Relaxed structures: P-3m1 ZrTe2(0001) on P4/mbm RbAlF4(001)

9 cells of ZrTe2(0001) on 5 of RbAlF4(001), with [1-100] along [110]; the film is strained by +3.9% and +0.0% in the plane and −2.2% along its normal. The learned potential PET-MAD placed the film on the substrate, for up to three pairs of terminations. DFT then relaxed up to 6 Å on each side of the interface, with the rest of the substrate held and the rest of the film rigid, and the same atoms of each slab alone.

The interface (30 Al, 120 F, 30 Rb, 36 Te and 18 Zr atoms), relaxed in r2SCAN+rVV10:
234
Lattice="5.0745 5.0745 0 -15.2235 10.149 0 0 0 44.8" pbc="T T F"
Rb -0.005 2.533 6.843
Rb -10.154 7.608 6.843
Rb -5.08 7.608 6.843
Rb -0.005 7.608 6.843
Rb -10.154 12.682 6.843
F -2.543 2.54 7.641
F 2.532 2.54 7.641
F -5.085 5.07 7.641
F -0.011 5.07 7.641
F 5.064 5.07 7.641
F -7.617 7.615 7.641
F -2.543 7.615 7.641
F -10.159 10.145 7.641
F -5.085 10.145 7.641
F -7.617 12.689 7.641
F -1.023 1.52 9.405
Al -2.544 2.537 9.41
Al 2.531 2.537 9.41
F -4.066 3.552 9.408
F 1.009 3.552 9.408
F -1.512 4.043 9.419
F 3.562 4.043 9.419
Al -5.081 5.074 9.409
Al -0.007 5.074 9.409
Al 5.068 5.074 9.409
F -8.65 6.105 9.409
F -3.575 6.105 9.409
F 1.499 6.105 9.409
F -6.098 6.595 9.405
F -1.023 6.595 9.405
Al -7.618 7.612 9.41
Al -2.544 7.612 9.41
F -9.14 8.627 9.408
F -4.066 8.627 9.408
F -11.661 9.117 9.419
F -6.587 9.117 9.419
F -1.512 9.117 9.419
Al -10.156 10.148 9.409
Al -5.081 10.148 9.409
F -13.724 11.18 9.409
F -8.65 11.18 9.409
F -11.172 11.669 9.405
F -6.098 11.669 9.405
Al -7.618 12.686 9.41
F -9.14 13.701 9.408
F -0.003 0.003 11.171
F -2.545 2.534 11.172
F 2.53 2.534 11.172
F -5.078 5.077 11.171
F -0.003 5.077 11.171
F -7.619 7.608 11.172
F -2.545 7.608 11.172
F -10.152 10.152 11.171
F -5.078 10.152 11.171
F -7.619 12.683 11.172
Rb 0 2.537 12.558
Rb -7.612 5.075 12.558
Rb -2.537 5.075 12.558
Rb 2.537 5.075 12.558
Rb -10.149 7.612 12.558
Rb -5.075 7.612 12.558
Rb 0 7.612 12.558
Rb -12.686 10.149 12.558
Rb -7.612 10.149 12.558
Rb -10.149 12.686 12.558
F 0 0 13.912
F -2.537 2.537 13.912
F 2.537 2.537 13.912
F -5.075 5.075 13.912
F 0 5.075 13.912
F -7.612 7.612 13.912
F -2.537 7.612 13.912
F -10.149 10.149 13.912
F -5.075 10.149 13.912
F -7.612 12.686 13.912
Al 0 0 15.675
F -1.022 1.515 15.675
Al -2.537 2.537 15.675
Al 2.537 2.537 15.675
F -4.053 3.559 15.675
F 1.022 3.559 15.675
F -1.515 4.053 15.675
F 3.559 4.053 15.675
Al -5.075 5.075 15.675
Al 0 5.075 15.675
F -8.634 6.097 15.675
F -3.559 6.097 15.675
F 1.515 6.097 15.675
F -6.097 6.59 15.675
F -1.022 6.59 15.675
Al -7.612 7.612 15.675
Al -2.537 7.612 15.675
F -9.127 8.634 15.675
F -4.053 8.634 15.675
F -11.664 9.127 15.675
F -6.59 9.127 15.675
F -1.515 9.127 15.675
Al -10.149 10.149 15.675
Al -5.075 10.149 15.675
F -13.708 11.171 15.675
F -8.634 11.171 15.675
F -11.171 11.664 15.675
F -6.097 11.664 15.675
Al -7.612 12.686 15.675
F -9.127 13.708 15.675
F 0 0 17.437
F -2.537 2.537 17.437
F 2.537 2.537 17.437
F -5.075 5.075 17.437
F 0 5.075 17.437
F -7.612 7.612 17.437
F -2.537 7.612 17.437
F -10.149 10.149 17.437
F -5.075 10.149 17.437
F -7.612 12.686 17.437
Rb 0 2.537 18.791
Rb -7.612 5.075 18.791
Rb -2.537 5.075 18.791
Rb 2.537 5.075 18.791
Rb -10.149 7.612 18.791
Rb -5.075 7.612 18.791
Rb 0 7.612 18.791
Rb -12.686 10.149 18.791
Rb -7.612 10.149 18.791
Rb -10.149 12.686 18.791
F -2.534 2.532 20.157
F -5.08 5.075 20.156
F -0.008 5.079 20.16
F 5.07 5.076 20.157
F -7.609 7.608 20.156
F -2.531 7.605 20.16
F -10.156 10.151 20.158
F -5.081 10.153 20.159
F -12.681 12.681 20.158
F -7.607 12.679 20.159
F -1.033 1.502 21.916
Al -2.54 2.533 21.919
Al 2.534 2.535 21.921
F -4.046 3.565 21.9
F 1.027 3.564 21.899
F -1.527 4.057 21.919
F 3.549 4.058 21.918
Al -5.077 5.071 21.918
Al -0.003 5.071 21.924
F -8.627 6.084 21.915
F -3.553 6.084 21.916
F 1.521 6.084 21.917
F -6.108 6.577 21.913
F -1.034 6.577 21.925
Al -7.614 7.609 21.918
Al -2.54 7.609 21.924
F -9.121 8.639 21.899
F -4.047 8.639 21.898
F -11.676 9.131 21.92
F -6.601 9.133 21.918
F -1.527 9.133 21.919
Al -10.153 10.145 21.921
Al -5.076 10.145 21.923
F -13.701 11.159 21.916
F -8.628 11.158 21.917
F -11.183 11.652 21.92
F -6.108 11.651 21.922
Al -7.615 12.682 21.923
F -9.121 13.713 21.9
Al -10.15 15.22 21.919
F -2.546 2.534 23.684
F 2.527 2.54 23.686
F -5.074 5.067 23.683
F 0.003 5.062 23.689
F -7.62 7.611 23.683
F -2.55 7.614 23.689
F -10.149 10.138 23.686
F -5.069 10.138 23.688
F -7.623 12.684 23.687
F -10.145 15.215 23.684
Rb -7.599 5.086 24.476
Rb -2.548 5.062 24.464
Rb 2.548 5.08 24.474
Rb -12.687 10.149 24.47
Rb -7.616 10.139 24.467
Te -2.296 2.252 27.734
Te 1.639 3.355 27.746
Te -5.117 5.063 27.733
Te -1.153 6.206 27.747
Te -7.938 7.875 27.735
Te -4.006 8.997 27.749
Te -10.74 10.707 27.739
Te -6.799 11.848 27.743
Te -9.641 14.644 27.74
Zr -0.028 1.698 29.48
Zr -2.84 4.524 29.471
Zr 1.111 5.647 29.475
Zr -5.666 7.333 29.481
Zr -1.715 8.471 29.476
Zr -12.428 9.038 29.473
Zr -8.474 10.159 29.472
Zr -4.533 11.286 29.477
Zr -11.301 12.975 29.478
Te -0.57 3.977 31.207
Te 3.377 5.1 31.212
Te -7.337 5.665 31.213
Te -3.387 6.793 31.208
Te 0.562 7.924 31.206
Te -10.153 8.489 31.205
Te -6.208 9.613 31.209
Te -12.975 11.304 31.21
Te -9.023 12.432 31.206
Te -2.253 2.291 34.444
Te 1.693 3.419 34.444
Te -5.073 5.11 34.444
Te -1.126 6.238 34.444
Te -7.892 7.93 34.444
Te -3.945 9.057 34.444
Te -10.711 10.749 34.444
Te -6.764 11.876 34.444
Te -9.583 14.695 34.444
Zr 0.013 1.733 36.173
Zr -2.806 4.552 36.173
Zr 1.141 5.68 36.173
Zr -5.625 7.371 36.173
Zr -1.678 8.499 36.173
Zr -12.391 9.063 36.173
Zr -8.444 10.191 36.173
Zr -4.497 11.318 36.173
Zr -11.263 13.01 36.173
Te -0.532 4.014 37.905
Te 3.415 5.142 37.905
Te -7.298 5.705 37.905
Te -3.351 6.833 37.905
Te 0.596 7.961 37.905
Te -10.117 8.524 37.905
Te -6.17 9.652 37.905
Te -12.936 11.344 37.905
Te -8.989 12.471 37.905

The strained slab of P-3m1 ZrTe2(0001) alone (36 Te and 18 Zr atoms), relaxed in r2SCAN+rVV10:
54
Lattice="5.0745 5.0745 0 -15.2235 10.149 0 0 0 24" pbc="T T F"
Te -2.302 2.247 6.92
Te 1.646 3.375 6.92
Te -5.119 5.065 6.92
Te -1.174 6.194 6.92
Te -7.939 7.885 6.92
Te -3.992 9.012 6.921
Te -10.758 10.706 6.919
Te -6.81 11.833 6.92
Te -9.63 14.651 6.92
Zr -12.431 9.019 8.65
Zr -0.028 1.688 8.65
Zr -2.847 4.506 8.651
Zr 1.1 5.633 8.651
Zr -5.666 7.325 8.652
Zr -1.718 8.453 8.652
Zr -8.483 10.145 8.65
Zr -4.537 11.272 8.652
Zr -11.303 12.964 8.651
Te -0.58 3.968 10.378
Te 3.366 5.099 10.379
Te -7.345 5.661 10.379
Te -3.399 6.788 10.379
Te 0.549 7.916 10.378
Te -10.164 8.48 10.378
Te -6.218 9.608 10.378
Te -12.984 11.301 10.377
Te -9.036 12.428 10.377
Te -2.244 2.298 13.62
Te 1.702 3.426 13.62
Te -5.064 5.117 13.62
Te -1.117 6.245 13.62
Te -7.883 7.936 13.62
Te -3.936 9.064 13.62
Te -10.702 10.756 13.62
Te -6.755 11.883 13.62
Te -9.574 14.702 13.62
Zr 0.022 1.74 15.349
Zr -2.797 4.559 15.349
Zr 1.15 5.687 15.349
Zr -5.616 7.378 15.349
Zr -1.669 8.506 15.349
Zr -12.382 9.07 15.349
Zr -8.435 10.197 15.349
Zr -4.488 11.325 15.349
Zr -11.254 13.017 15.349
Te -0.523 4.021 17.081
Te 3.424 5.148 17.081
Te -7.289 5.712 17.081
Te -3.342 6.84 17.081
Te 0.605 7.968 17.081
Te -10.108 8.531 17.081
Te -6.161 9.659 17.081
Te -12.927 11.351 17.081
Te -8.98 12.478 17.081
